Relaxed crystal structures

PtWCl6 (Pmmm), relaxed in r2SCAN+rVV10:
{"group": "Pmmm", "cell": {"a": 3.375, "b": 6.899, "c": 9.248}, "sites": [["Pt", "1a", 0, 0, 0], ["W", "1g", 0, 0.5, 0.5], ["Cl", "2p", 0.5, 0.2452, 0.5], ["Cl", "2r", 0, 0.5, 0.2522], ["Cl", "2s", 0.5, 0, 0.1688]]}

PtWCl6 (R-3), relaxed in r2SCAN+rVV10:
{"group": "R-3", "cell": {"a": 22.138, "c": 7.9}, "sites": [["Pt", "18f", 0.0828, 0.093, 0.1665], ["W", "18f", 0.2838, 0.3052, 0.5214], ["Cl", "18f", 0.101, 0.9281, -0.0007], ["Cl", "18f", 0.0906, 0.0099, 0.3257], ["Cl", "18f", 0.3739, 0.3029, 0.3531], ["Cl", "18f", 0.2635, 0.3843, 0.3524], ["Cl", "18f", 0.2042, 0.2145, 0.3555], ["Cl", "18f", 0.1924, 0.2953, 0.6809]]}

PtWCl6 (P-1), relaxed in r2SCAN+rVV10:
{"group": "P-1", "cell": {"a": 13.062, "b": 6.21, "c": 8.694, "alpha": 58.19, "beta": 40.81, "gamma": 73.93}, "sites": [["W", "2i", 0.1022, 0.0004, -0.0054], ["Pt", "2i", 0.3725, 0.001, -0.0056], ["Cl", "2i", 0.0465, 0.3834, 0.8079], ["Cl", "2i", 0.2867, 0.3159, 0.8335], ["Cl", "2i", 0.2147, 0.6862, 0.1415], ["Cl", "2i", 0.5335, 0.3029, 0.8549], ["Cl", "2i", 0.9206, -0.023, 0.4076], ["Cl", "2i", 0.3224, 0.014, 0.5858]]}

PtWCl6 (P-1), relaxed in r2SCAN+rVV10:
{"group": "P-1", "cell": {"a": 13.056, "b": 12.826, "c": 13.04, "alpha": 115.11, "beta": 115.48, "gamma": 116.02}, "sites": [["Pt", "2i", 0.2465, 0.1752, 0.0721], ["Pt", "2i", 0.0748, 0.25, 0.1756], ["Pt", "2i", 0.165, 0.0616, 0.2383], ["W", "2i", 0.7977, 0.5567, 0.2342], ["W", "2i", 0.2712, 0.8405, 0.584], ["W", "2i", 0.5224, 0.1815, 0.7657], ["Cl", "2i", 0.0875, 0.8147, 0.0611], ["Cl", "2i", 0.0803, 0.1105, 0.8364], ["Cl", "2i", 0.8307, 0.0733, 0.1006], ["Cl", "2i", 0.4029, 0.2321, 0.304], ["Cl", "2i", 0.3147, 0.4162, 0.2422], ["Cl", "2i", 0.2343, 0.3049, 0.4049], ["Cl", "2i", 0.2954, 0.0548, 0.7349], ["Cl", "2i", 0.4938, 0.9649, 0.6128], ["Cl", "2i", 0.9969, 0.6428, 0.489], ["Cl", "2i", 0.6166, 0.4577, 0.9665], ["Cl", "2i", 0.0563, 0.7346, 0.312], ["Cl", "2i", 0.7198, 0.294, 0.0418], ["Cl", "2i", 0.5747, 0.3678, 0.1728], ["Cl", "2i", 0.8514, 0.7872, 0.379], ["Cl", "2i", 0.4059, 0.8825, 0.8027], ["Cl", "2i", 0.3628, 0.1467, 0.5585], ["Cl", "2i", 0.1727, 0.5809, 0.3923], ["Cl", "2i", 0.7678, 0.3633, 0.8435]]}

PtWCl6 (C2/m), relaxed in r2SCAN+rVV10:
{"group": "C2/m", "cell": {"a": 11.379, "b": 7.145, "c": 10.895, "beta": 118.84}, "sites": [["W", "4i", 0.0202, 0, 0.1295], ["Pt", "4f", 0.25, 0.25, 0.5], ["Cl", "4g", 0, 0.2731, 0], ["Cl", "8j", 0.0379, 0.2357, 0.309], ["Cl", "4i", 0.1998, 0, 0.6001], ["Cl", "4i", 0.2489, 0, 0.2353], ["Cl", "4i", 0.7983, 0, 0.0729]]}

PtWCl6 (P-3), relaxed in r2SCAN+rVV10:
{"group": "P-3", "cell": {"a": 5.844, "c": 61.781}, "sites": [["Pt", "1a", 0, 0, 0], ["Pt", "3e", 0.5, 0, 0], ["Pt", "6g", 0.3347, 0.1764, 0.0329], ["W", "2c", 0, 0, 0.0935], ["W", "2d", "1/3", "2/3", 0.1826], ["W", "2d", "2/3", "1/3", 0.2732], ["W", "2c", 0, 0, 0.3639], ["W", "2d", "1/3", "2/3", 0.4546], ["Cl", "6g", 0.3257, 0.3215, 0.0694], ["Cl", "6g", 0.3236, 0.9965, 0.1132], ["Cl", "6g", 0.0141, 0.6647, 0.1609], ["Cl", "6g", 0.6525, 0.6682, 0.2041], ["Cl", "6g", 0.3477, 0.3319, 0.2516], ["Cl", "6g", 0.9856, 0.3348, 0.2948], ["Cl", "6g", 0.6811, -0.0015, 0.3423], ["Cl", "6g", 0.3189, 0.0014, 0.3855], ["Cl", "6g", 0.0144, 0.6652, 0.4331], ["Cl", "6g", 0.6523, 0.6681, 0.4762]]}

PtWCl6 (P-1), relaxed in r2SCAN+rVV10:
{"group": "P-1", "cell": {"a": 7.361, "b": 5.915, "c": 11.974, "alpha": 113.43, "beta": 86.04, "gamma": 68.44}, "sites": [["Pt", "2i", 0.1181, 0.9115, 0.1169], ["W", "2i", 0.0219, 0.8777, 0.2953], ["Cl", "2i", 0.1926, 1.0036, 0.9333], ["Cl", "2i", 0.4397, 0.83, 0.1253], ["Cl", "2i", 0.1439, 0.1412, 0.4389], ["Cl", "2i", 0.2871, 0.5118, 0.2789], ["Cl", "2i", 0.7171, 0.2482, 0.3911], ["Cl", "2i", 0.8529, 0.6178, 0.2346]]}

PtWCl6 (P2/m), relaxed in r2SCAN+rVV10:
{"group": "P2/m", "cell": {"a": 7.651, "b": 9.928, "c": 6.288, "beta": 128.89}, "sites": [["W", "2i", 0, 0.1443, 0], ["Pt", "2j", 0.5, 0.3284, 0], ["Cl", "2m", 0.2363, 0, 0.3941], ["Cl", "4o", 0.7324, 0.1508, 0.0773], ["Cl", "4o", 0.2034, 0.3133, 0.3242], ["Cl", "2n", 0.7361, 0.5, 0.0802]]}

PtWCl6 (P-1), relaxed in r2SCAN+rVV10:
{"group": "P-1", "cell": {"a": 10.021, "b": 7.891, "c": 20.04, "alpha": 94.16, "beta": 95.22, "gamma": 50.56}, "sites": [["Pt", "2i", 0.0287, 0.2725, 0.9855], ["Pt", "2i", 0.6933, 0.2695, 0.9857], ["Pt", "2i", 0.9891, 0.0648, 0.1172], ["W", "2i", 0.7604, 0.5946, 0.3527], ["W", "2i", 0.1314, 0.5918, 0.3513], ["W", "2i", 0.3915, 0.5912, 0.3511], ["Cl", "2i", 0.3253, 0.0026, -0.0002], ["Cl", "2i", 0.7302, 0.526, 0.9719], ["Cl", "2i", 0.015, 0.3285, 0.1004], ["Cl", "2i", 0.693, 0.3255, 0.1006], ["Cl", "2i", 0.2872, 0.8049, 0.1289], ["Cl", "2i", 0.9588, 0.8017, 0.1291], ["Cl", "2i", 0.1137, 0.8681, 0.3017], ["Cl", "2i", 0.4094, 0.315, 0.4003], ["Cl", "2i", 0.8169, 0.8262, 0.3111], ["Cl", "2i", 0.0618, 0.3597, 0.3927], ["Cl", "2i", 0.4585, 0.8263, 0.3109], ["Cl", "2i", 0.7056, 0.3609, 0.3925], ["Cl", "2i", 0.6838, 0.7858, 0.4531], ["Cl", "2i", 0.8357, 0.4076, 0.2518], ["Cl", "2i", 0.0318, 0.7769, 0.4513], ["Cl", "2i", 0.1883, 0.3916, 0.254], ["Cl", "2i", 0.3365, 0.7868, 0.4496], ["Cl", "2i", 0.4955, 0.3983, 0.2527]]}

PtWCl6 (P-1), relaxed in r2SCAN+rVV10:
{"group": "P-1", "cell": {"a": 6.496, "b": 6.136, "c": 11.865, "alpha": 58.41, "beta": 78.04, "gamma": 76.64}, "sites": [["W", "2i", 0.203, 0.0008, -0.0004], ["Pt", "1b", 0, 0, 0.5], ["Pt", "1f", 0.5, 0, 0.5], ["Cl", "2i", 0.954, 0.3788, 0.9049], ["Cl", "2i", 0.4578, 0.3144, 0.923], ["Cl", "2i", 0.1679, -0.0247, 0.2024], ["Cl", "2i", 0.3126, 0.9967, 0.8051], ["Cl", "2i", 0.1976, 0.3003, 0.4662], ["Cl", "2i", 0.2754, 0.6929, 0.6101]]}

PtWCl6 (P-1), relaxed in r2SCAN+rVV10:
{"group": "P-1", "cell": {"a": 5.937, "b": 10.224, "c": 61.706, "alpha": 89.76, "beta": 89.97, "gamma": 89.64}, "sites": [["Pt", "2i", 0.0069, 0.2027, 0.4804], ["Pt", "2i", 0.0218, 0.4964, 0.4518], ["Pt", "2i", 0.0394, 0.6625, 0.4824], ["Pt", "2i", 0.1712, 0.9466, 0.4874], ["Pt", "2i", 0.254, 0.5683, 0.5186], ["Pt", "2i", 0.2578, 0.1422, 0.5145], ["Pt", "2i", 0.2798, 0.4053, 0.4819], ["Pt", "2i", 0.4365, 0.8065, 0.5143], ["Pt", "2i", 0.4858, 0.645, 0.481], ["Pt", "2i", 0.4907, 0.9982, 0.461], ["W", "2i", 0.0001, 0.1655, 0.0452], ["W", "2i", 0.0002, 0.4965, 0.1357], ["W", "2i", 0.0006, 0.8278, 0.226], ["W", "2i", 0.0011, 0.8417, 0.6832], ["W", "2i", 0.0066, 0.4948, 0.4038], ["W", "2i", 0.488, 0.995, 0.4074], ["W", "2i", 0.4993, 0.34, 0.6838], ["W", "2i", 0.4997, 0.0034, 0.8644], ["W", "2i", 0.5, 0.3276, 0.2262], ["W", "2i", 0.5, 0.3345, 0.9548], ["Cl", "2i", 0.1345, 0.6739, 0.5727], ["Cl", "2i", 0.1513, 0.6589, 0.3836], ["Cl", "2i", 0.1543, 0.3245, 0.0237], ["Cl", "2i", 0.1537, 0.3312, 0.7525], ["Cl", "2i", 0.1544, 0.6555, 0.1142], ["Cl", "2i", 0.1541, 0.6624, 0.8428], ["Cl", "2i", 0.1542, 0.9935, 0.9333], ["Cl", "2i", 0.1554, 0, 0.6614], ["Cl", "2i", 0.1546, 0.9868, 0.2045], ["Cl", "2i", 0.1556, 0.3168, 0.2954], ["Cl", "2i", 0.1573, 0.0015, 0.2952], ["Cl", "2i", 0.1583, 0.0154, 0.7523], ["Cl", "2i", 0.1591, 0.0088, 0.0236], ["Cl", "2i", 0.1591, 0.3398, 0.114], ["Cl", "2i", 0.1588, 0.3467, 0.8427], ["Cl", "2i", 0.1589, 0.6777, 0.9331], ["Cl", "2i", 0.1597, 0.671, 0.2044], ["Cl", "2i", 0.1604, 0.6843, 0.6617], ["Cl", "2i", 0.1617, 0.9879, 0.3894], ["Cl", "2i", 0.1702, 0.347, 0.572], ["Cl", "2i", 0.1757, 0.3357, 0.3837], ["Cl", "2i", 0.1844, 0.3396, 0.6624], ["Cl", "2i", 0.185, 0.0036, 0.8429], ["Cl", "2i", 0.1854, 0.3277, 0.2047], ["Cl", "2i", 0.1852, 0.3347, 0.9333], ["Cl", "2i", 0.1853, 0.6657, 0.0238], ["Cl", "2i", 0.1854, 0.6728, 0.7523], ["Cl", "2i", 0.1859, 0.66, 0.2948], ["Cl", "2i", 0.1855, 0.9968, 0.1142], ["Cl", "2i", 0.1985, 0.0011, 0.5669], ["Cl", "2i", 0.3131, 0.1568, 0.3385], ["Cl", "2i", 0.3129, 0.508, 0.6161], ["Cl", "2i", 0.3142, 0.172, 0.7954], ["Cl", "2i", 0.3148, 0.1653, 0.0667], ["Cl", "2i", 0.3149, 0.4963, 0.1571], ["Cl", "2i", 0.3146, 0.5032, 0.8858], ["Cl", "2i", 0.3154, 0.8278, 0.2475], ["Cl", "2i", 0.3146, 0.8343, 0.9762], ["Cl", "2i", 0.3156, 0.842, 0.7046], ["Cl", "2i", 0.3292, 0.1521, 0.4327], ["Cl", "2i", 0.3382, 0.5032, 0.4265], ["Cl", "2i", 0.3391, 0.4969, 0.7054], ["Cl", "2i", 0.3413, 0.1533, 0.1573], ["Cl", "2i", 0.3407, 0.1601, 0.886], ["Cl", "2i", 0.3409, 0.4844, 0.2478], ["Cl", "2i", 0.341, 0.4912, 0.9764], ["Cl", "2i", 0.3411, 0.8223, 0.0669], ["Cl", "2i", 0.341, 0.8292, 0.7955], ["Cl", "2i", 0.3424, 0.8166, 0.3379], ["Cl", "2i", 0.3455, 0.181, 0.7054], ["Cl", "2i", 0.3454, 0.5135, 0.7953], ["Cl", "2i", 0.3449, 0.8466, 0.612], ["Cl", "2i", 0.3458, 0.1686, 0.2477], ["Cl", "2i", 0.3457, 0.1755, 0.9763], ["Cl", "2i", 0.3458, 0.5065, 0.0668], ["Cl", "2i", 0.3461, 0.8376, 0.1572], ["Cl", "2i", 0.3456, 0.8444, 0.8859], ["Cl", "2i", 0.3467, 0.5007, 0.3376], ["Cl", "2i", 0.3471, 0.8353, 0.4336], ["Cl", "2i", 0.3507, 0.165, 0.6128]]}

PtWCl6 (C2/m), relaxed in r2SCAN:
{"group": "C2/m", "cell": {"a": 11.825, "b": 7.305, "c": 11.138, "beta": 120.21}, "sites": [["W", "4i", 0.0224, 0, 0.1284], ["Pt", "4f", 0.25, 0.25, 0.5], ["Cl", "4g", 0, 0.2678, 0], ["Cl", "8j", 0.0432, 0.2312, 0.3067], ["Cl", "4i", 0.205, 0, 0.5958], ["Cl", "4i", 0.2453, 0, 0.2351], ["Cl", "4i", 0.807, 0, 0.0723]]}

PtWCl6 (P-1), relaxed in r2SCAN+rVV10:
{"group": "P-1", "cell": {"a": 6.426, "b": 6.476, "c": 18.022, "alpha": 80.3, "beta": 88.6, "gamma": 79.98}, "sites": [["Pt", "2i", 0.0037, 0.0421, 0.4149], ["Pt", "2i", 0.4527, 0.2354, 0.5015], ["W", "2i", 0.3096, 0.0676, 0.8403], ["W", "2i", 0.3108, 0.6606, 0.8404], ["Cl", "2i", -0.0004, 0.1882, 0.7743], ["Cl", "2i", 0.0045, 0.7102, 0.7725], ["Cl", "2i", 0.1511, 0.8463, 0.9347], ["Cl", "2i", 0.1773, 0.3512, 0.9186], ["Cl", "2i", 0.1908, 0.2207, 0.591], ["Cl", "2i", 0.202, 0.309, 0.4069], ["Cl", "2i", 0.2972, 0.7048, 0.5899], ["Cl", "2i", 0.3067, 0.8026, 0.4018], ["Cl", "2i", 0.3802, 0.4591, 0.0939], ["Cl", "2i", 0.3841, 0.9819, 0.0924], ["Cl", "2i", 0.4432, 0.3769, 0.7622], ["Cl", "2i", 0.4701, 0.8814, 0.7465]]}

PtWCl6 (C2/m), relaxed in HSE06+D3:
{"group": "C2/m", "cell": {"a": 11.188, "b": 7.168, "c": 10.793, "beta": 118.31}, "sites": [["W", "4i", 0.0204, 0, 0.129], ["Pt", "4f", 0.25, 0.25, 0.5], ["Cl", "4g", 0, 0.2715, 0], ["Cl", "8j", 0.0378, 0.2345, 0.3086], ["Cl", "4i", 0.1994, 0, 0.5993], ["Cl", "4i", 0.2507, 0, 0.2326], ["Cl", "4i", 0.7973, 0, 0.0751]]}

PtWCl6 (P-1), relaxed in HSE06+D3:
{"group": "P-1", "cell": {"a": 6.364, "b": 6.43, "c": 18.003, "alpha": 80.05, "beta": 88.53, "gamma": 80.23}, "sites": [["Pt", "2i", 0.0047, 0.0413, 0.4139], ["Pt", "2i", 0.4511, 0.239, 0.5006], ["W", "2i", 0.3139, 0.0663, 0.8402], ["W", "2i", 0.3155, 0.6606, 0.8403], ["Cl", "2i", 0.0043, 0.1869, 0.774], ["Cl", "2i", 0.0081, 0.7086, 0.7729], ["Cl", "2i", 0.1538, 0.8442, 0.9343], ["Cl", "2i", 0.1806, 0.349, 0.9179], ["Cl", "2i", 0.1884, 0.2256, 0.5898], ["Cl", "2i", 0.2015, 0.3111, 0.4058], ["Cl", "2i", 0.2978, 0.7071, 0.5912], ["Cl", "2i", 0.3092, 0.8022, 0.4025], ["Cl", "2i", 0.3762, 0.4588, 0.0935], ["Cl", "2i", 0.3799, 0.9825, 0.0924], ["Cl", "2i", 0.4489, 0.3777, 0.7627], ["Cl", "2i", 0.4759, 0.8822, 0.7467]]}
